Relaxed surfaces of BeAl2S4 (Fd-3m)

Miller indices refer to the conventional cell with roughly a = 9.7 Å. A slab's termination, or an adsorbate's site, needn't be the most stable one. Unless it was free, the lattice is the bulk crystal's, which may come from another functional.

A (111) slab (8 Al, 4 Be and 16 S atoms), relaxed in r2SCAN with the first 11 atoms held:
28
Lattice="6.8804 0 0 -3.4402 5.9586 0 0 0 24.4534" pbc="T T F"
S 1.72 2.979 11.112
S 3.49 0.029 11.153
S 6.831 0.029 11.153
S 5.16 2.922 11.153
Be -1.72 4.965 11.876
Al 5.16 0.993 12.578
Be 1.72 2.979 13.28
S -0.05 1.957 14.003
S 3.49 1.957 14.003
S -1.72 4.965 14.043
S 1.72 5.023 14.003
Al 1.72 2.979 6.956
Be -1.72 4.965 8.2
S 1.72 1.043 8.321
S 0.044 3.947 8.321
S 3.397 3.947 8.321
S 5.16 0.993 8.465
Al -0.053 1.955 9.8
Al 3.494 1.955 9.8
Al 1.72 5.027 9.8
Al -1.72 2.991 15.489
Al -3.43 5.953 15.489
Al -0.01 5.953 15.489
S 5.16 0.993 16.749
S 1.72 0.958 16.826
Be 1.72 2.979 16.776
S -0.031 3.99 16.826
S 3.471 3.99 16.826

A (100) slab (24 Al, 12 Be and 48 S atoms), relaxed in r2SCAN with the first 30 atoms held:
84
Lattice="6.8804 0 0 0 13.7607 0 0 0 28.5155" pbc="T T F"
Be 3.44 5.16 11.825
Be 3.44 12.041 11.825
Al 0 0 13.041
S 1.67 1.72 13.006
S 5.21 1.72 13.006
Al 0 3.44 13.041
Al 0 6.88 13.041
S 1.67 8.6 13.006
S 5.21 8.6 13.006
Al 0 10.321 13.041
S 1.67 5.16 13.077
S 5.21 5.16 13.077
S 1.67 12.041 13.077
S 5.21 12.041 13.077
Be 3.44 1.72 14.258
Be 3.44 8.6 14.258
S 0 3.49 15.439
S 0 6.831 15.439
S 0 10.37 15.439
S 0 13.711 15.439
S 3.44 3.49 15.509
Al 1.72 5.16 15.474
Al 5.16 5.16 15.474
S 3.44 6.831 15.509
S 3.44 10.37 15.509
Al 1.72 12.041 15.474
Al 5.16 12.041 15.474
S 3.44 13.711 15.509
Be 0 1.72 16.69
Be 0 8.6 16.69
S 1.802 5.212 7.946
S 5.079 5.212 7.946
S 1.801 11.991 7.943
S 5.08 11.991 7.943
S 1.924 1.719 8.168
S 4.956 1.719 8.168
S 1.839 8.604 8.175
S 5.042 8.604 8.175
Al 3.44 3.691 8.39
Al 3.44 6.902 8.378
Al 3.44 10.303 8.375
Al 3.44 13.51 8.386
Be 0 1.727 8.853
Be 0 5.308 9.11
Be 0 11.9 9.11
S 0 0.101 10.448
S 0 3.333 10.442
Al 1.7 8.602 10.502
Al 5.181 8.602 10.502
Al 1.815 1.719 10.648
Al 5.066 1.719 10.648
S 0 6.921 10.607
S 0 10.289 10.61
S 3.44 0.02 10.674
S 3.44 3.415 10.675
S 3.44 6.916 10.689
S 3.44 10.291 10.689
S 1.743 1.748 17.835
S 5.138 1.748 17.835
S 1.743 8.573 17.831
S 5.137 8.573 17.831
Al 3.44 0.158 17.868
S 1.76 5.157 17.922
S 5.121 5.157 17.922
Al 3.44 10.164 17.86
Al 3.44 3.502 18.039
Al 3.44 6.82 18.022
S 1.806 12.044 18.027
S 5.075 12.044 18.027
Be 0 5.159 19.322
Be 0 12.041 19.441
Be 3.44 12.04 19.572
Al 1.595 1.763 20.135
Al 5.286 1.763 20.135
Al 1.596 8.555 20.129
Al 5.285 8.555 20.129
S 3.44 0.124 20.318
S 3.44 10.196 20.313
S 3.44 3.2 20.379
S 3.44 7.118 20.369
S 0 3.386 20.544
S 0 6.933 20.539
S 0 0.108 20.585
S 0 10.21 20.58

A (311) slab (32 Al, 16 Be and 64 S atoms), relaxed in r2SCAN:
112
Lattice="11.9172 0 0 3.9724 13.1749 0 0 0 25.6552" pbc="T T F"
S 6.905 1.717 7.356
S 9.776 11.209 7.356
S 8.111 4.746 7.456
S 9.09 8.017 7.456
S 1.244 1.436 7.626
S 3.187 8.009 7.606
S 4.142 11.378 7.723
S 2.112 4.705 7.78
Al 7.401 6.74 7.797
Al 10.073 13.126 8.32
Al 9.892 5.996 8.481
Be 11.396 1.912 8.563
Be 13.362 8.588 8.554
Al 2.913 2.68 8.666
Be 6.995 3.2 8.667
Al 3.766 6.006 8.657
Al 4.767 9.4 8.654
Be 9.002 9.937 8.665
Al 5.89 12.62 8.665
S 9.968 0.608 9.041
S 12.955 10.471 9.041
S 4.908 3.949 9.131
S 10.984 3.95 9.105
S 11.939 7.087 9.1
S 6.87 10.465 9.131
S 3.962 0.597 9.188
S 5.819 7.231 9.206
Al 14.821 11.736 9.706
Al 12.945 5.049 9.861
S 10.873 12.893 10.534
S 7.977 3.01 10.643
S 8.985 6.271 10.607
S 9.949 9.551 10.634
S 2.003 3.029 10.75
S 3.959 9.652 10.75
S 4.936 12.824 10.737
S 2.943 6.247 10.759
Be 4.924 0.308 11.13
Al 8.951 0.918 11.148
Be 6.954 6.891 11.109
Al 11.913 10.769 11.135
Al 9.941 4.149 11.325
Al 10.945 7.51 11.315
Al 4.006 4.164 11.411
Al 5.966 10.792 11.404
Be 2.967 8.11 11.832
Be 1.024 1.464 11.883
S 13.815 12.009 11.898
S 11.864 5.402 11.978
S 10.875 2.107 12.066
S 12.839 8.71 12.063
S 4.949 2.154 12.219
S 5.94 5.351 12.158
S 6.956 8.732 12.155
S 7.889 11.934 12.214
Al 6.946 3.26 12.835
Al 8.943 9.915 12.82
S 8.001 1.241 13.441
S 10.941 11.021 13.436
S 8.934 4.443 13.501
S 9.949 7.824 13.498
S 3.051 4.465 13.592
S 5.015 11.068 13.589
S 4.026 7.773 13.677
S 2.075 1.166 13.757
Be 12.922 5.065 13.823
Be 14.866 11.711 13.772
Al 11.884 9.011 14.244
Al 9.924 2.383 14.252
Al 4.945 5.665 14.34
Al 5.949 9.026 14.33
Al 3.976 2.406 14.52
Be 8.936 6.284 14.547
Al 6.939 12.257 14.508
Be 10.965 12.867 14.525
S 10.954 0.35 14.919
S 11.931 3.523 14.906
S 12.947 6.928 14.897
S 13.887 10.146 14.905
S 5.94 3.624 15.021
S 6.904 6.904 15.048
S 7.913 10.165 15.012
S 5.017 0.282 15.122
Al 2.944 8.125 15.794
Al 1.069 1.439 15.949
S 10.071 5.944 16.449
S 9.02 2.709 16.524
S 10.981 9.226 16.524
S 11.927 12.578 16.467
S 2.934 2.704 16.614
S 3.951 6.088 16.556
S 4.906 9.224 16.55
S 5.922 12.567 16.614
Al 10 0.555 16.991
Be 6.887 3.238 16.99
Al 11.122 3.774 17.001
Al 12.124 7.169 16.998
Be 8.895 9.975 16.989
Al 12.976 10.495 16.989
Be 2.528 4.587 17.101
Be 4.494 11.263 17.092
Al 5.998 7.179 17.175
Al 5.817 0.049 17.335
S 11.747 1.797 17.932
Al 8.488 6.435 17.858
S 13.778 8.47 17.875
S 12.703 5.166 18.049
S 14.646 11.739 18.03
S 6.799 5.158 18.199
S 7.778 8.429 18.2
S 6.114 1.966 18.299
S 8.985 11.458 18.299

A (210) slab (20 Al, 10 Be and 40 S atoms), relaxed in r2SCAN with the first 22 atoms held:
70
Lattice="9.7303 0 0 -4.8652 10.8788 0 0 0 24.8617" pbc="T T F"
Be 3.649 5.983 10.783
S 2.397 4.304 11.343
Al 0 4.352 11.327
S 7.333 4.399 11.312
S 0.035 9.775 11.28
Al 2.433 9.791 11.327
S 4.83 9.807 11.374
Be 6.081 2.72 11.871
S 7.333 1.041 12.431
Al 0 1.088 12.415
S 2.397 1.135 12.399
Al -2.433 6.527 12.415
S -0.035 6.512 12.368
S 4.9 6.543 12.462
Be -1.216 10.335 12.959
S 0.035 3.248 13.456
Al 2.433 3.264 13.503
S -2.468 8.656 13.519
Al 4.865 8.703 13.503
S 2.468 8.75 13.487
S 4.83 3.279 13.55
Be 1.216 7.071 14.047
S -2.817 6.316 6.664
S 2.701 6.657 6.805
Al 4.938 6.88 7.349
S 2.712 3.283 7.924
S 7.101 3.254 7.937
Be 1.869 5.149 7.926
S 4.779 9.023 7.934
S 0.22 8.767 8.018
Al 2.525 8.563 8.205
Al 4.902 3.478 8.532
Al -2.344 5.532 8.748
S 2.501 0.082 8.959
S 7.151 0.028 9.121
Be 8.016 1.867 9.099
S 0.062 5.45 9.081
Al -0.111 10.691 9.246
S 4.96 5.586 9.264
Be -3.598 9.335 9.61
Al 2.415 2.118 10.109
S -2.347 7.556 10.144
Al 0.005 7.623 10.143
S 0.003 2.213 10.244
S 4.797 2.076 10.267
S 2.41 7.632 10.297
S 4.907 0.09 14.548
S 4.817 10.833 14.542
Al 2.403 10.874 14.526
S 2.457 5.432 14.562
Al 4.856 5.369 14.695
S 7.238 5.506 14.728
Be -1.008 3.862 15.319
Al -2.276 7.727 15.589
S 2.464 1.998 15.695
S 7.301 2.176 15.694
S -0.003 7.577 15.802
S 5.054 7.675 15.772
Al 4.859 2.185 15.866
Be 1.273 0.316 16.301
Al 2.138 4.128 16.44
Al -0.085 9.78 16.488
S 2.332 9.552 16.576
S 4.461 4.304 16.821
Be 4.315 9.325 16.814
S 0.043 4.223 17.034
S -2.288 9.607 16.967
Al 7.476 0.735 17.426
S 9.646 0.139 17.941
S 5.221 0.838 17.876

A (100) slab (24 Al, 12 Be and 48 S atoms), relaxed in r2SCAN:
84
Lattice="6.8804 0 0 0 13.7607 0 0 0 28.5858" pbc="T T F"
S 3.44 6.976 6.911
S 3.44 10.212 6.904
S 0 6.999 7.034
S 0 10.19 7.026
Al 1.725 8.595 7.262
Al 5.155 8.595 7.262
Be 3.44 5.724 8.484
Be 3.44 11.47 8.471
S 1.661 1.72 9.189
S 5.22 1.72 9.189
S 1.639 5.135 9.424
S 5.242 5.135 9.424
Al 0 6.879 9.363
Al 0 10.319 9.354
S 1.64 12.064 9.409
S 5.241 12.064 9.409
Al 0 0.184 9.609
Al 0 3.256 9.618
S 1.682 8.6 9.567
S 5.198 8.6 9.567
Be 3.44 1.715 10.511
Be 3.44 8.604 10.742
S 0 6.809 11.828
S 0 10.397 11.818
Al 1.728 12.036 11.837
Al 5.153 12.036 11.837
S 0 3.48 11.895
S 3.44 3.483 11.858
Al 1.721 5.165 11.856
Al 5.159 5.165 11.856
S 3.44 6.81 11.911
S 3.44 10.39 11.914
S 0 13.715 11.884
S 3.44 13.718 11.858
Be 0 1.711 13.136
Be 0 8.609 13.061
S 1.777 12.049 14.248
S 5.103 12.049 14.248
Al 3.44 0 14.293
S 1.777 1.712 14.338
S 5.103 1.712 14.338
Al 3.44 3.433 14.265
S 1.774 5.152 14.265
S 5.107 5.152 14.265
Al 3.44 6.88 14.293
S 1.774 8.608 14.321
S 5.107 8.608 14.321
Al 3.44 10.327 14.32
Be 0 5.152 15.525
Be 0 12.05 15.45
S 0 0.046 16.702
S 3.44 0.043 16.728
Al 1.728 1.725 16.749
Al 5.153 1.725 16.749
S 3.44 3.371 16.672
S 3.44 6.951 16.675
Al 1.721 8.596 16.73
Al 5.159 8.596 16.73
S 0 10.281 16.691
S 3.44 10.277 16.728
S 0 3.364 16.767
S 0 6.952 16.758
Be 3.44 5.157 17.844
Be 3.44 12.046 18.075
S 1.682 5.161 19.019
S 5.198 5.161 19.019
Al 0 10.505 18.967
Al 0 13.577 18.977
S 1.64 1.697 19.177
S 5.241 1.697 19.177
Al 0 3.442 19.232
Al 0 6.881 19.223
S 1.639 8.626 19.162
S 5.242 8.626 19.162
S 1.661 12.04 19.396
S 5.22 12.04 19.396
Be 3.44 2.291 20.115
Be 3.44 8.037 20.102
Al 1.725 5.166 21.324
Al 5.155 5.166 21.324
S 0 3.571 21.56
S 0 6.762 21.552
S 3.44 3.549 21.682
S 3.44 6.785 21.674
